Relaxed surfaces of SrSn (Cmcm)

Miller indices refer to the conventional cell with roughly a = 5.1 Å, b = 12.0 Å, c = 4.5 Å. A slab's termination, or an adsorbate's site, needn't be the most stable one. Unless it was free, the lattice is the bulk crystal's, which may come from another functional.

A (010) slab (6 Sn and 6 Sr atoms), relaxed in r2SCAN:
12
Lattice="4.5333 0 0 0 5.0945 0 0 0 30.7445" pbc="T T F"
Sr 1.133 0 7.808
Sn 3.4 2.547 8.338
Sn 1.133 2.547 10.268
Sr 3.4 0 10.971
Sr 1.133 2.547 13.746
Sn 3.4 0 14.42
Sn 1.133 0 16.324
Sr 3.4 2.547 16.999
Sr 1.133 0 19.774
Sn 3.4 2.547 20.477
Sn 1.133 2.547 22.406
Sr 3.4 0 22.936

A (111) slab (10 Sn and 10 Sr atoms), relaxed in r2SCAN:
20
Lattice="6.5565 0 0 1.9793 6.5259 0 0 0 29.5606" pbc="T T F"
Sn 6.372 0.193 7.779
Sr 1.45 3.292 7.863
Sr 5.029 5.92 8.567
Sn 4.738 2.413 8.753
Sn 6.38 3.493 10.96
Sr 6.089 0.04 11.147
Sr 3.071 2.562 11.844
Sn 4.727 5.645 12.091
Sn 4.461 0.179 14.237
Sr 6.069 3.243 14.407
Sr 3.086 5.749 15.154
Sn 2.715 2.287 15.323
Sn 4.428 3.348 17.47
Sr 6.084 6.431 17.717
Sr 1.087 2.426 18.414
Sn 2.775 5.499 18.601
Sn 2.438 0.053 20.807
Sr 4.125 3.072 20.993
Sr 7.705 5.7 21.698
Sn 0.803 2.273 21.782
